Relaxed crystal structures

NiFe2TiO6 (R3), relaxed in r2SCAN:
{"group": "R3", "cell": {"a": 5.016, "c": 13.801}, "sites": [["Ti", "3a", 0, 0, 0.146], ["Fe", "3a", 0, 0, 0.3524], ["Fe", "3a", 0, 0, 0.6393], ["Ni", "3a", 0, 0, 0.8463], ["O", "9b", 0.2984, 0.9941, 0.2469], ["O", "9b", 0.68, 0.9899, 0.7483]]}

CuCoTiO4 (Imma), relaxed in r2SCAN:
{"group": "Imma", "cell": {"a": 5.838, "b": 5.693, "c": 9.009}, "sites": [["Cu", "4a", 0, 0, 0], ["Ti", "4d", 0.25, 0.25, 0.75], ["Co", "4e", 0, 0.25, 0.3989], ["O", "8h", 0, 0.979, 0.2646], ["O", "8i", 0.2289, 0.25, 0.9715]]}

Ca2CrTiO6 (P21/c), relaxed in r2SCAN:
{"group": "P2_1/n", "cell": {"a": 5.344, "b": 5.389, "c": 7.497, "beta": 89.84}, "sites": [["Ca", "4e", 0.991, 0.0376, 0.25], ["Ti", "2c", 0, 0.5, 0], ["Cr", "2b", 0.5, 0, 0], ["O", "4e", 0.0711, 0.4862, 0.255], ["O", "4e", 0.7082, 0.2811, 0.0368], ["O", "4e", 0.7123, 0.2844, 0.4614]]}

Ni2CrTiO6 (R3), relaxed in r2SCAN:
{"group": "R3", "cell": {"a": 4.958, "c": 13.64}, "sites": [["Ti", "3a", 0, 0, 0.145], ["Ni", "3a", 0, 0, 0.3487], ["Ni", "3a", 0, 0, 0.6453], ["Cr", "3a", 0, 0, 0.8498], ["O", "9b", 0.3232, 0.0181, 0.2459], ["O", "9b", 0.6904, 0.9908, 0.7528]]}

Ni2RhTiO6 (R3), relaxed in r2SCAN:
{"group": "R3", "cell": {"a": 4.982, "c": 13.822}, "sites": [["Ti", "3a", 0, 0, 0.145], ["Ni", "3a", 0, 0, 0.3446], ["Ni", "3a", 0, 0, 0.6447], ["Rh", "3a", 0, 0, 0.8433], ["O", "9b", 0.302, -0.0022, 0.2464], ["O", "9b", 0.6813, 0.9931, 0.7482]]}

Ni2TiIrO6 (R3), relaxed in r2SCAN:
{"group": "R3", "cell": {"a": 4.984, "c": 14.01}, "sites": [["Ti", "3a", 0, 0, 0.145], ["Ni", "3a", 0, 0, 0.3429], ["Ni", "3a", 0, 0, 0.6425], ["Ir", "3a", 0, 0, 0.8402], ["O", "9b", 0.3046, -0.0017, 0.2442], ["O", "9b", 0.6803, 0.9927, 0.7471]]}

CrTiO4 (Cmmm), relaxed in r2SCAN:
{"group": "Cmmm", "cell": {"a": 6.392, "b": 6.422, "c": 2.918}, "sites": [["Cr", "2a", 0, 0, 0], ["Ti", "2c", 0.5, 0, 0.5], ["O", "4g", 0.3014, 0, 0], ["O", "4j", 0, 0.19, 0.5]]}

Ni2TiRuO6 (R3), relaxed in r2SCAN:
{"group": "R3", "cell": {"a": 5.004, "c": 13.852}, "sites": [["Ti", "3a", 0, 0, 0.145], ["Ni", "3a", 0, 0, 0.3459], ["Ni", "3a", 0, 0, 0.6459], ["Ru", "3a", 0, 0, 0.8457], ["O", "9b", 0.3062, 0.0024, 0.2465], ["O", "9b", 0.6822, 0.9906, 0.7504]]}
